Relaxed structures from a DFT study of these cases:
- MoO2Cl2 adsorbed on a full inhibitor layer of butylphosphonic acid (bound by BuPO3H2 → PC4H10O3* + ½ H2; 5.4 per nm²) on bare W(110)
- the reaction [C4H10O3P]H* + MoO2Cl2 → [C4H10O3P]MoOCl2(OH)* at a full inhibitor layer of butylphosphonic acid (bound by BuPO3H2 → PC4H10O3* + ½ H2; 5.4 per nm²) on bare W(110)
- the reaction MoO2Cl2 → MoO2Cl* + Cl* at a full inhibitor layer of butylphosphonic acid (bound by BuPO3H2 → PC4H10O3* + ½ H2; 5.4 per nm²) on bare W(110)
- the reaction MoO2Cl2 → MoOCl2* + O* at a full inhibitor layer of butylphosphonic acid (bound by BuPO3H2 → PC4H10O3* + ½ H2; 5.4 per nm²) on bare W(110)
- MoO2Cl2 adsorbed on a full inhibitor layer of butylphosphonic acid (bound by BuPO3H2 → PC4H10O3* + ½ H2; 5.4 per nm²), less one molecule per cell, on bare W(110)
- the reaction [C4H9O3P]H* + MoO2Cl2 → [C4H9O3P]MoOCl2(OH)* at a full inhibitor layer of butylphosphonic acid (bound by BuPO3H2 → PC4H10O3* + ½ H2; 5.4 per nm²), less one molecule per cell, on bare W(110)
- the reaction MoO2Cl2 → MoO2Cl2* (between the inhibitors) at a full inhibitor layer of butylphosphonic acid (bound by BuPO3H2 → PC4H10O3* + ½ H2; 5.4 per nm²), less one molecule per cell, on bare W(110)
- the reaction MoO2Cl2 → MoO2Cl* + Cl* at a full inhibitor layer of butylphosphonic acid (bound by BuPO3H2 → PC4H10O3* + ½ H2; 5.4 per nm²), less one molecule per cell, on bare W(110)

They can include metastable forms and reference structures, such as a clean host or a free molecule. Learned potentials proposed many of the starting structures, and made any amorphous part.

A slab (C32Cl2H80MoO26P8W84), relaxed in r2SCAN+rVV10 with the first 42 atoms held:
233
Lattice="12.9382 0 0 -5.9863 11.47 0 0 0 32.5" pbc="T T F"
W 3.862 0.273 6
W 11.586 0.819 6
W 6.373 1.365 6
W 1.159 1.912 6
W 8.883 2.458 6
W 3.669 3.004 6
W -1.545 3.55 6
W 6.179 4.096 6
W 0.965 4.643 6
W 8.69 5.189 6
W 3.476 5.735 6
W -1.738 6.281 6
W 5.986 6.827 6
W 0.772 7.374 6
W 8.497 7.92 6
W 3.283 8.466 6
W -1.931 9.012 6
W 5.793 9.558 6
W 0.579 10.104 6
W -4.635 10.651 6
W 3.09 11.197 6
W 0 0 8.235
W 7.724 0.546 8.235
W 2.51 1.092 8.235
W 10.235 1.639 8.235
W 5.021 2.185 8.235
W -0.193 2.731 8.235
W 7.531 3.277 8.235
W 2.317 3.823 8.235
W 10.042 4.37 8.235
W 4.828 4.916 8.235
W -0.386 5.462 8.235
W 7.338 6.008 8.235
W 2.124 6.554 8.235
W -3.09 7.101 8.235
W 4.635 7.647 8.235
W -0.579 8.193 8.235
W 7.145 8.739 8.235
W 1.931 9.285 8.235
W -3.283 9.832 8.235
W 4.441 10.378 8.235
W -0.772 10.924 8.235
W 8.487 7.906 10.444
W -1.928 9.017 10.438
W 3.86 0.281 10.466
W 11.591 0.831 10.478
W 6.378 1.368 10.48
W 1.152 1.907 10.474
W 8.902 2.468 10.472
W 3.666 3.01 10.473
W -1.551 3.523 10.461
W 6.184 4.106 10.469
W 0.966 4.64 10.473
W 8.693 5.181 10.477
W 3.479 5.743 10.47
W -1.726 6.272 10.453
W 5.977 6.822 10.472
W 0.787 7.397 10.464
W 3.278 8.461 10.47
W 5.779 9.556 10.48
W 0.576 10.103 10.462
W -4.647 10.654 10.453
W 3.09 11.2 10.487
W -0.395 5.446 12.546
W 7.688 0.556 12.629
W 2.338 3.829 12.63
W -3.053 7.132 12.611
W 7.122 8.709 12.649
W -3.307 9.815 12.569
W 4.444 10.353 12.628
W 0.013 0.005 12.671
W 2.531 1.057 12.68
W 10.242 1.643 12.726
W 5.014 2.199 12.662
W -0.184 2.712 12.708
W 7.557 3.288 12.666
W 10.059 4.373 12.706
W 4.851 4.928 12.702
W 7.387 5.995 12.701
W 2.077 6.579 12.664
W 4.604 7.621 12.696
W -0.577 8.192 12.665
W 1.94 9.333 12.702
W -0.802 10.924 12.651
O 7.09 8.755 14.745
O 10.047 1.392 14.807
O 5.068 2.287 14.832
O 0.033 2.685 14.85
O 7.499 3.213 14.751
O 9.962 4.73 14.825
O 5.014 5.008 14.778
O 7.707 5.989 14.771
O -3.045 7.249 14.762
O -0.45 8.138 14.763
O 1.858 9.269 14.816
O -3.312 9.776 14.807
O -1.043 10.909 14.838
O 6.944 11.309 14.818
O 2.71 0.8 14.852
O 2.406 3.637 14.915
O 1.656 6.744 14.868
O 4.547 7.477 14.882
H -3.088 8.807 15.027
H 3.152 3.031 15.123
H 6.344 0.145 15.203
O 7.091 0.81 15.226
P 9.16 5.991 15.265
P 0.986 8.114 15.294
H 4.548 9.03 15.254
O 4.885 9.98 15.259
P -2.489 11.057 15.317
P 6.486 2.292 15.393
P 6.481 9.977 15.403
H 0.897 5.622 15.461
P 1.01 3.434 15.705
P 4.706 6.179 15.696
H 12.289 0.958 15.889
H 10.077 3.734 15.888
H 2.628 6.181 15.91
O 0.517 4.861 16.037
P 10.284 1.602 16.271
O 3.387 5.894 16.498
O 11.732 1.156 16.69
O 10.095 3.085 16.69
H 6.671 5.584 16.768
H 6.398 7.282 16.909
H -1.73 8.931 16.915
H 1.318 1.549 17.026
C 5.908 6.314 17.02
H 8.23 0.739 17.102
C 6.479 2.754 17.127
H 6.025 3.748 17.13
C 9.155 5.99 17.057
C 0.902 8.103 17.083
C 6.96 9.901 17.144
C -2.501 10.933 17.101
C 1.395 2.617 17.241
H 7.626 9.035 17.198
H 3.569 11.087 17.237
H -5.352 10.782 17.311
H 4.335 0.054 17.438
C 9.273 0.66 17.393
H 7.532 2.891 17.398
H 8.575 5.111 17.353
H 8.566 6.86 17.363
H 0.551 7.105 17.363
H 3.04 7.984 17.428
H 0.105 8.796 17.351
H 2.443 2.833 17.476
H -1.831 5.142 17.479
H -3.393 11.42 17.496
H -1.891 6.887 17.607
H -3.317 9 17.634
C -2.344 9.5 17.619
H 2.329 9.561 17.72
C -2.454 5.973 17.814
C 2.169 8.489 17.849
H 4.694 1.863 17.911
H 6.12 0.83 18.035
C 5.766 1.865 18.132
H -0.522 3.205 18.083
H 5.218 9.007 18.095
C 5.926 9.826 18.264
H 5.347 10.748 18.276
C 0.5 3.016 18.422
C 5.396 6.102 18.445
H 4.747 5.221 18.497
H 4.765 6.943 18.749
C 9.486 1.099 18.845
H 0.883 3.947 18.848
H 0.083 1.011 19.018
H 9.15 2.135 18.964
C -1.727 9.459 19.016
H -0.817 10.073 19.015
H 10.554 1.105 19.086
H 7.088 5.014 19.196
H 2.758 6.094 19.224
H 1.011 6.251 19.18
H -1.401 8.439 19.23
C -2.744 5.837 19.311
H 7.27 6.744 19.283
C 2.062 8.15 19.336
C 6.546 5.938 19.43
H 7.71 0.094 19.519
C 0.483 1.921 19.48
H 9.599 4.927 19.457
C 5.96 2.328 19.571
H -3.389 6.667 19.627
C 1.918 6.662 19.623
H 7.152 8.69 19.618
C 6.631 9.653 19.607
H 5.495 3.31 19.691
H 7.413 10.415 19.692
C 8.755 0.196 19.83
H 1.51 1.697 19.792
H 7.029 2.461 19.765
H 2.959 8.523 19.84
H 1.222 8.701 19.776
H 3.195 10.662 19.77
H -0.837 4.987 19.884
H -3.076 10.918 19.919
C -2.665 9.925 20.119
C -1.516 5.778 20.202
H -0.955 6.714 20.19
H -3.504 9.234 20.224
H 4.281 1.259 20.419
H 11.554 2.507 20.416
H 5.801 0.367 20.495
C 5.356 1.362 20.576
O 3.126 3.769 20.625
C -0.35 2.293 20.696
H 1.863 6.471 20.695
H 4.889 9.035 20.75
C 5.706 9.759 20.807
C 6.081 5.912 20.876
H 5.266 10.755 20.866
H 5.357 5.114 21.039
H 5.595 6.852 21.148
H -2.155 9.978 21.081
H 0.037 3.19 21.183
H -1.79 5.577 21.239
C 8.824 0.704 21.263
H -0.347 1.494 21.44
H 8.346 1.681 21.362
H 9.859 0.817 21.593
H 5.51 1.707 21.6
H 6.913 5.755 21.565
H 6.245 9.578 21.739
H 8.327 0.021 21.953
Mo 2.824 3.37 22.256
O 2.318 1.762 22.421
Cl 1.289 4.819 23.137
Cl 4.678 3.747 23.534

A slab (C32Cl2H80MoO26P8W84), relaxed in r2SCAN+rVV10 with the first 42 atoms held:
233
Lattice="12.9382 0 0 -5.9863 11.47 0 0 0 32.5" pbc="T T F"
W 3.862 0.273 6
W 11.586 0.819 6
W 6.373 1.365 6
W 1.159 1.912 6
W 8.883 2.458 6
W 3.669 3.004 6
W -1.545 3.55 6
W 6.179 4.096 6
W 0.965 4.643 6
W 8.69 5.189 6
W 3.476 5.735 6
W -1.738 6.281 6
W 5.986 6.827 6
W 0.772 7.374 6
W 8.497 7.92 6
W 3.283 8.466 6
W -1.931 9.012 6
W 5.793 9.558 6
W 0.579 10.104 6
W -4.635 10.651 6
W 3.09 11.197 6
W 0 0 8.235
W 7.724 0.546 8.235
W 2.51 1.092 8.235
W 10.235 1.639 8.235
W 5.021 2.185 8.235
W -0.193 2.731 8.235
W 7.531 3.277 8.235
W 2.317 3.823 8.235
W 10.042 4.37 8.235
W 4.828 4.916 8.235
W -0.386 5.462 8.235
W 7.338 6.008 8.235
W 2.124 6.554 8.235
W -3.09 7.101 8.235
W 4.635 7.647 8.235
W -0.579 8.193 8.235
W 7.145 8.739 8.235
W 1.931 9.285 8.235
W -3.283 9.832 8.235
W 4.441 10.378 8.235
W -0.772 10.924 8.235
W -1.723 6.274 10.448
W 8.491 7.912 10.443
W -1.924 9.023 10.438
W 3.856 0.276 10.47
W 11.589 0.83 10.479
W 6.375 1.366 10.48
W 1.148 1.908 10.473
W 8.899 2.464 10.471
W 3.662 3.009 10.474
W -1.554 3.524 10.461
W 6.181 4.102 10.468
W 0.964 4.641 10.474
W 8.689 5.176 10.469
W 3.479 5.742 10.471
W 5.978 6.821 10.474
W 0.791 7.397 10.463
W 3.281 8.461 10.472
W 5.782 9.556 10.48
W 0.578 10.103 10.462
W -4.645 10.656 10.458
W 3.09 11.199 10.487
W -0.394 5.45 12.544
W 7.681 0.553 12.632
W 2.332 3.83 12.635
W -3.051 7.123 12.561
W -3.307 9.807 12.617
W 4.45 10.351 12.63
W 0.014 0.007 12.672
W 2.526 1.059 12.687
W 10.236 1.645 12.722
W 5.015 2.202 12.663
W -0.194 2.715 12.71
W 7.557 3.29 12.666
W 10.053 4.371 12.688
W 4.847 4.926 12.708
W 7.386 5.993 12.681
W 2.079 6.576 12.667
W 4.609 7.618 12.697
W -0.569 8.194 12.665
W 7.129 8.711 12.651
W 1.945 9.332 12.704
W -0.808 10.923 12.663
O 2.721 0.849 14.822
O 10.03 1.394 14.805
O 5.075 2.298 14.81
O 7.507 3.214 14.759
O 9.977 4.763 14.844
O 5.016 5.013 14.784
O 7.7 6.018 14.795
O -3.005 7.229 14.809
O -0.444 8.137 14.759
O 7.093 8.753 14.752
O 1.863 9.265 14.819
O -3.294 9.779 14.752
O -1.059 10.943 14.807
O 6.946 11.312 14.825
O -0.004 2.694 14.853
O 2.391 3.609 14.931
O 1.659 6.74 14.876
O 4.554 7.48 14.889
H -3.235 8.19 15.028
H 3.057 2.897 15.081
H 6.307 0.154 15.186
O 7.076 0.804 15.217
H 4.541 9.041 15.242
O 4.884 9.987 15.236
P 9.121 5.948 15.312
P 0.989 8.111 15.297
P -2.541 11.031 15.259
P 6.485 2.29 15.385
P 6.48 9.977 15.402
H 0.902 5.615 15.471
P 0.987 3.424 15.71
P 4.708 6.183 15.704
H 12.27 0.928 15.89
H 10.096 3.712 15.916
H 2.632 6.184 15.922
O 0.519 4.858 16.049
P 10.267 1.582 16.27
O 3.391 5.906 16.512
O 11.71 1.132 16.69
O 10.088 3.069 16.704
H 6.662 5.562 16.775
H 6.419 7.267 16.915
H -1.738 8.948 16.87
H 1.272 1.525 17.014
C 5.914 6.307 17.029
C -2.548 10.927 17.049
H 8.201 0.74 17.09
C 6.454 2.743 17.121
H 5.996 3.735 17.122
C 9.143 5.982 17.098
C 0.877 8.109 17.086
C 1.358 2.589 17.24
H 7.605 9.045 17.217
C 6.924 9.899 17.152
H 3.527 11.075 17.232
H 0.086 8.819 17.326
H -5.405 10.785 17.344
H 4.274 0.06 17.393
C 9.242 0.651 17.387
H 7.5 2.88 17.414
H 8.563 5.109 17.414
H 8.56 6.857 17.4
H 0.497 7.12 17.363
H -3.449 11.4 17.442
H 2.409 2.791 17.475
H -1.847 5.121 17.505
H 3.001 7.958 17.515
H -1.881 6.87 17.573
H -3.34 8.979 17.553
C -2.376 9.498 17.566
C -2.451 5.972 17.824
H 2.297 9.545 17.782
H 4.654 1.85 17.862
C 2.12 8.474 17.899
H 6.073 0.813 18.008
H 5.153 8.987 18.028
C 5.72 1.848 18.107
H -0.555 3.172 18.093
C 5.862 9.794 18.242
H 5.29 10.719 18.27
C 0.469 2.984 18.425
H 4.724 5.247 18.503
C 5.41 6.098 18.457
C 9.452 1.09 18.84
H 4.821 6.963 18.778
H 0.852 3.913 18.852
H 0.065 0.976 19.028
H 9.129 2.131 18.956
H 1.19 6.11 19.032
C -1.794 9.459 18.977
H -0.896 10.089 19.004
H 10.519 1.083 19.086
H 7.06 4.928 19.172
H -1.456 8.444 19.198
C -2.705 5.897 19.331
H 7.311 6.647 19.316
C 6.556 5.865 19.435
H 2.889 6.181 19.45
C 1.931 8.128 19.377
H 7.66 0.113 19.516
C 0.458 1.891 19.486
H 9.614 5.014 19.532
C 5.882 2.302 19.552
H -3.31 6.761 19.634
H 7.069 8.616 19.572
C 6.531 9.569 19.595
H 5.413 3.282 19.669
C 1.92 6.631 19.654
H 1.001 8.588 19.734
H 7.296 10.339 19.739
C 8.707 0.199 19.824
H 1.486 1.675 19.801
H 6.947 2.435 19.772
H 3.132 10.659 19.762
H -3.195 10.887 19.845
H -0.835 4.972 19.905
H 2.733 8.591 19.959
H -0.827 6.721 20.056
H -3.599 9.194 20.13
C -2.771 9.902 20.055
C -1.446 5.831 20.178
H 4.188 1.222 20.355
H 11.526 2.485 20.413
H 5.711 0.339 20.473
C 5.258 1.332 20.541
C -0.381 2.262 20.699
O 3.072 3.754 20.657
H 1.668 6.419 20.694
H 4.773 8.86 20.655
C 5.573 9.595 20.774
C 6.09 5.81 20.88
H 5.112 10.578 20.878
H 5.314 5.055 21.011
H -2.292 9.96 21.033
H 0.009 3.153 21.195
H -1.686 5.741 21.239
H 5.668 6.767 21.193
C 8.791 0.706 21.256
H -0.392 1.458 21.438
H 8.323 1.688 21.359
H 9.83 0.808 21.579
H 5.381 1.677 21.569
H 6.909 5.568 21.559
H 6.092 9.373 21.708
H 8.292 0.027 21.95
Mo 2.779 3.355 22.291
O 2.27 1.748 22.466
Cl 1.248 4.805 23.183
Cl 4.643 3.733 23.558

A slab (C32Cl2H80MoO26P8W84, net moment 0.6 μB), relaxed in r2SCAN+rVV10 with the first 42 atoms held:
233
Lattice="12.9382 0 0 -5.9863 11.47 0 0 0 32.5" pbc="T T F"
W 3.862 0.273 6
W 11.586 0.819 6
W 6.373 1.365 6
W 1.159 1.912 6
W 8.883 2.458 6
W 3.669 3.004 6
W -1.545 3.55 6
W 6.179 4.096 6
W 0.965 4.643 6
W 8.69 5.189 6
W 3.476 5.735 6
W -1.738 6.281 6
W 5.986 6.827 6
W 0.772 7.374 6
W 8.497 7.92 6
W 3.283 8.466 6
W -1.931 9.012 6
W 5.793 9.558 6
W 0.579 10.104 6
W -4.635 10.651 6
W 3.09 11.197 6
W 0 0 8.235
W 7.724 0.546 8.235
W 2.51 1.092 8.235
W 10.235 1.639 8.235
W 5.021 2.185 8.235
W -0.193 2.731 8.235
W 7.531 3.277 8.235
W 2.317 3.823 8.235
W 10.042 4.37 8.235
W 4.828 4.916 8.235
W -0.386 5.462 8.235
W 7.338 6.008 8.235
W 2.124 6.554 8.235
W -3.09 7.101 8.235
W 4.635 7.647 8.235
W -0.579 8.193 8.235
W 7.145 8.739 8.235
W 1.931 9.285 8.235
W -3.283 9.832 8.235
W 4.441 10.378 8.235
W -0.772 10.924 8.235
W 8.487 7.906 10.444
W -1.928 9.017 10.439
W 3.859 0.281 10.465
W 11.591 0.831 10.478
W 6.378 1.369 10.48
W 1.152 1.907 10.475
W 8.902 2.467 10.472
W 3.666 3.01 10.473
W -1.55 3.524 10.46
W 6.184 4.105 10.468
W 0.966 4.64 10.473
W 8.692 5.181 10.476
W 3.478 5.742 10.47
W -1.726 6.272 10.453
W 5.976 6.821 10.472
W 0.787 7.397 10.463
W 3.279 8.462 10.47
W 5.779 9.556 10.479
W 0.576 10.104 10.462
W -4.647 10.654 10.454
W 3.091 11.201 10.487
W -0.393 5.447 12.547
W 7.687 0.556 12.631
W 2.338 3.828 12.633
W -3.052 7.133 12.612
W 7.12 8.709 12.649
W -3.308 9.813 12.571
W 4.445 10.352 12.629
W 0.015 0.004 12.672
W 2.53 1.057 12.681
W 10.244 1.646 12.723
W 5.016 2.197 12.663
W -0.184 2.712 12.71
W 7.555 3.289 12.666
W 10.058 4.373 12.706
W 4.85 4.925 12.705
W 7.389 5.995 12.701
W 2.078 6.579 12.664
W 4.607 7.619 12.697
W -0.577 8.193 12.665
W 1.941 9.333 12.699
W -0.805 10.924 12.651
O 7.499 3.214 14.749
O 7.087 8.754 14.744
O 10.044 1.39 14.803
O 5.071 2.284 14.831
O 9.962 4.729 14.822
O 5.013 5.005 14.777
O 7.708 5.989 14.769
O -3.043 7.247 14.761
O -0.448 8.141 14.76
O 1.856 9.271 14.812
O -3.313 9.776 14.805
O -1.046 10.909 14.838
O 6.944 11.308 14.818
O 2.709 0.799 14.851
O 0.033 2.688 14.851
O 2.405 3.635 14.918
O 1.656 6.745 14.865
O 4.548 7.474 14.881
H -3.088 8.808 15.028
H 3.154 3.034 15.127
H 6.354 0.142 15.201
O 7.098 0.809 15.216
P 9.16 5.99 15.266
P 0.988 8.115 15.293
H 4.542 9.036 15.252
O 4.882 9.983 15.25
P -2.491 11.057 15.32
P 6.49 2.291 15.391
P 6.478 9.977 15.402
H 0.891 5.614 15.468
P 1.011 3.43 15.712
P 4.706 6.177 15.697
H 12.287 0.961 15.886
H 10.072 3.726 15.89
H 2.628 6.178 15.91
O 0.52 4.857 16.049
P 10.279 1.595 16.269
O 3.387 5.892 16.497
O 11.728 1.154 16.686
O 10.086 3.078 16.69
H 6.67 5.577 16.765
H 6.4 7.275 16.909
H -1.733 8.928 16.915
H 1.317 1.543 17.029
C 5.908 6.308 17.019
H 8.227 0.729 17.101
C 6.484 2.744 17.127
H 6.03 3.738 17.136
C 9.156 5.988 17.057
C 0.899 8.11 17.08
C 6.953 9.899 17.144
C -2.506 10.929 17.103
C 1.39 2.611 17.247
H 7.621 9.034 17.196
H 3.567 11.077 17.228
H 0.111 8.815 17.342
H -5.36 10.779 17.314
H 4.328 0.05 17.443
C 9.271 0.649 17.389
H 7.537 2.881 17.397
H 8.574 5.11 17.354
H 8.567 6.858 17.362
H 0.532 7.118 17.363
H 3.035 7.969 17.43
H 2.436 2.829 17.491
H -1.833 5.136 17.481
H -3.399 11.415 17.497
H -1.888 6.881 17.601
H -3.323 8.995 17.628
C -2.35 9.495 17.618
H 2.337 9.55 17.729
C -2.454 5.971 17.813
H 4.7 1.854 17.911
C 2.167 8.479 17.851
H 6.122 0.814 18.02
C 5.772 1.85 18.128
H -0.53 3.208 18.079
H 5.208 9.004 18.087
C 5.919 9.819 18.262
H 5.343 10.743 18.279
C 0.488 3.006 18.424
C 5.4 6.094 18.445
H 4.746 5.218 18.499
C 9.486 1.082 18.843
H 4.776 6.938 18.755
H 0.877 3.929 18.861
H 0.048 1 19.004
H 9.149 2.117 18.966
C -1.737 9.451 19.016
H -0.828 10.067 19.02
H 10.554 1.089 19.082
H 1.018 6.225 19.143
H 7.085 4.992 19.187
H 2.764 6.081 19.23
H -1.41 8.431 19.228
C -2.742 5.843 19.31
H 7.283 6.72 19.277
C 2.051 8.131 19.335
C 6.552 5.919 19.425
H 7.713 0.07 19.51
C 0.454 1.904 19.473
H 9.595 4.938 19.462
C 5.971 2.3 19.57
C 1.911 6.641 19.611
H -3.38 6.678 19.624
H 7.139 8.669 19.608
C 6.623 9.635 19.603
H 5.501 3.277 19.703
H 7.408 10.393 19.692
C 8.757 0.174 19.824
H 1.477 1.67 19.789
H 7.04 2.434 19.762
H 2.942 8.504 19.85
H 1.205 8.677 19.772
H 3.201 10.642 19.761
H -0.843 4.978 19.888
H -3.092 10.905 19.921
C -2.679 9.913 20.118
C -1.513 5.778 20.2
H -0.941 6.708 20.18
H -3.516 9.22 20.221
H 4.301 1.209 20.404
H 11.525 2.498 20.406
H 5.827 0.329 20.479
O 3.147 3.716 20.516
C 5.374 1.32 20.566
C -0.38 2.276 20.688
H 1.831 6.443 20.68
H 4.882 9.016 20.748
C 5.701 9.737 20.805
C 6.093 5.894 20.872
H 5.263 10.734 20.87
H 5.354 5.109 21.033
H -2.17 9.965 21.081
H 0.011 3.167 21.183
H -1.787 5.589 21.239
H 5.626 6.84 21.153
C 8.82 0.675 21.259
H -0.384 1.473 21.427
H 8.339 1.65 21.363
H 9.854 0.788 21.594
H 5.522 1.657 21.593
H 6.923 5.714 21.557
H 6.241 9.552 21.734
H 2.336 11.456 21.943
Mo 2.838 3.303 22.151
O 2.317 1.697 22.337
Cl 1.333 4.785 23.056
Cl 4.675 3.702 23.466

A slab (C32H80O24P8W84), relaxed in r2SCAN+rVV10 with the first 42 atoms held:
228
Lattice="12.9382 0 0 -5.9863 11.47 0 0 0 30" pbc="T T F"
W 3.862 0.273 6
W 11.586 0.819 6
W 6.373 1.365 6
W 1.159 1.912 6
W 8.883 2.458 6
W 3.669 3.004 6
W -1.545 3.55 6
W 6.179 4.096 6
W 0.965 4.643 6
W 8.69 5.189 6
W 3.476 5.735 6
W -1.738 6.281 6
W 5.986 6.827 6
W 0.772 7.374 6
W 8.497 7.92 6
W 3.283 8.466 6
W -1.931 9.012 6
W 5.793 9.558 6
W 0.579 10.104 6
W -4.635 10.651 6
W 3.09 11.197 6
W 0 0 8.235
W 7.724 0.546 8.235
W 2.51 1.092 8.235
W 10.235 1.639 8.235
W 5.021 2.185 8.235
W -0.193 2.731 8.235
W 7.531 3.277 8.235
W 2.317 3.823 8.235
W 10.042 4.37 8.235
W 4.828 4.916 8.235
W -0.386 5.462 8.235
W 7.338 6.008 8.235
W 2.124 6.554 8.235
W -3.09 7.101 8.235
W 4.635 7.647 8.235
W -0.579 8.193 8.235
W 7.145 8.739 8.235
W 1.931 9.285 8.235
W -3.283 9.832 8.235
W 4.441 10.378 8.235
W -0.772 10.924 8.235
W 8.483 7.909 10.446
W -1.934 9.024 10.442
W 3.854 0.291 10.481
W 11.587 0.819 10.46
W 6.375 1.369 10.487
W 1.148 1.903 10.461
W 8.906 2.466 10.473
W 3.663 3.009 10.484
W -1.545 3.528 10.459
W 6.183 4.101 10.479
W 0.98 4.654 10.463
W 8.695 5.18 10.483
W 3.491 5.744 10.463
W -1.725 6.274 10.453
W 5.981 6.813 10.479
W 0.784 7.398 10.464
W 3.272 8.454 10.467
W 5.779 9.551 10.475
W 0.574 10.105 10.463
W -4.646 10.663 10.47
W 3.089 11.196 10.484
W 7.702 0.539 12.631
W -0.175 2.723 12.599
W 2.314 3.823 12.592
W -0.382 5.43 12.564
W -3.069 7.134 12.601
W 7.11 8.705 12.649
W -3.309 9.829 12.575
W 4.432 10.35 12.594
W 0.006 0.018 12.679
W 10.276 1.644 12.719
W 5.031 2.194 12.709
W 7.582 3.28 12.657
W 10.076 4.381 12.726
W 4.84 4.902 12.727
W 7.387 5.987 12.713
W 2.077 6.556 12.672
W 4.592 7.622 12.689
W -0.587 8.189 12.655
W 1.933 9.319 12.715
W -0.803 10.923 12.654
W 2.522 1.107 12.761
O 7.613 3.164 14.726
O -3.08 7.276 14.708
O 7.125 8.714 14.746
O 2.745 0.786 14.847
O 10.132 1.39 14.803
O 5.207 2.221 14.833
O 9.951 4.775 14.846
O 5.104 5.024 14.826
O 7.685 5.984 14.835
O 1.615 6.66 14.776
O 4.452 7.462 14.845
O -0.483 8.077 14.752
O 1.804 9.191 14.81
O -3.278 9.787 14.844
O -0.996 10.896 14.822
O 6.937 11.257 14.854
H -3.047 8.812 15.025
H 6.515 0.067 15.186
O 7.249 0.739 15.179
P 9.143 6.034 15.282
P 0.957 7.997 15.271
H 4.612 8.929 15.307
P -2.431 11.069 15.325
P 6.624 2.222 15.371
O 4.955 9.866 15.49
P 6.538 9.908 15.463
H -0.419 0.894 15.707
H 2.439 6.052 15.684
P 4.602 6.171 15.676
H 10.178 3.851 15.854
P 10.547 1.722 16.201
O 3.23 5.771 16.331
O 12.104 1.544 16.391
O 10.26 3.165 16.644
H 6.641 6.54 16.824
H -1.791 8.95 16.949
H 8.645 0.684 17.067
C 6.694 2.695 17.095
H 6.326 3.725 17.054
H 2.964 4.253 17.146
C 9.397 6.3 17.051
H -2.449 6.404 17.099
C 5.593 6.618 17.113
C 0.951 7.91 17.064
H 3.045 8.454 17.096
C 7.169 9.834 17.145
H -4.853 10.424 17.109
C -2.378 11.02 17.115
H 9.001 7.31 17.206
H 5.374 7.687 17.226
H 7.763 2.774 17.315
H 0.877 6.847 17.322
H 7.472 8.791 17.278
H 4.058 11.152 17.281
H 4.512 0.1 17.372
C 9.687 0.705 17.394
H 0.027 8.374 17.404
H 2.774 0.134 17.516
H 0.174 2.055 17.643
C 2.165 8.566 17.736
C -2.29 9.597 17.679
O 2.777 3.511 17.767
H -3.294 9.189 17.803
H 1.998 9.646 17.815
O 0.524 4.751 17.86
H 4.892 1.961 18.005
H 9.3 4.383 18.034
H 6.264 0.844 18.114
C 5.971 1.902 18.171
H 7.849 5.344 18.232
C 8.939 5.397 18.188
H 6.052 11.321 18.23
C 6.339 10.277 18.34
O 0.731 2.226 18.44
H 5.676 4.917 18.447
C 5.272 5.929 18.437
H 5.412 9.694 18.401
P 1.355 3.684 18.451
H 4.193 5.816 18.538
C 9.801 1.203 18.836
H 9.362 2.203 18.909
H -0.561 9.977 18.891
H 2.661 6.902 18.967
C -1.546 9.508 19.007
H 10.852 1.327 19.125
C 2.483 7.971 19.105
H -1.356 8.453 19.223
H -2.355 5.974 19.432
H 8.069 0.118 19.492
C 9.492 5.914 19.515
H 5.505 7.753 19.539
H 3.424 8.403 19.465
H -4.906 10.769 19.532
C 6.292 2.422 19.569
H 5.95 3.456 19.65
C 5.806 6.705 19.637
H 6.9 6.707 19.625
C 7.153 10.124 19.617
H 7.377 2.454 19.701
H 9.141 6.941 19.689
H 7.528 9.096 19.687
C 9.107 0.262 19.815
H 3.59 10.744 19.753
H 0.498 7.62 19.9
H -2.584 11.154 19.985
C 1.693 3.917 20.201
C 1.414 8.147 20.172
C -2.277 10.125 20.189
H 2.379 4.768 20.279
H 1.167 9.202 20.326
H -3.173 9.551 20.43
H 5.976 0.557 20.631
H 4.564 1.613 20.588
H 2.228 3.039 20.581
H 9.55 4.029 20.574
H -0.104 5.036 20.551
C 5.653 1.601 20.675
C 9.119 5.026 20.694
H 12.042 0.054 20.839
H 8.035 4.91 20.776
H -0.256 3.328 20.913
C 6.387 10.485 20.878
C 0.421 4.186 21.001
C 5.298 6.165 20.967
H 4.21 6.252 21.027
H 5.501 9.856 21.004
H 5.551 5.11 21.097
H 1.753 7.744 21.13
H -1.643 10.141 21.077
C 9.133 0.759 21.253
H 8.619 1.718 21.35
H 10.157 0.9 21.604
H 9.485 5.434 21.638
H 5.913 1.988 21.663
H 5.724 6.714 21.809
H 7.008 10.367 21.768
H 8.645 0.051 21.927
C 0.692 4.475 22.472
H 1.402 5.307 22.548
H -1.055 5.704 22.822
H 1.186 3.61 22.929
H -1.302 3.995 23.176
C -0.579 4.813 23.238
H -0.377 5.003 24.293
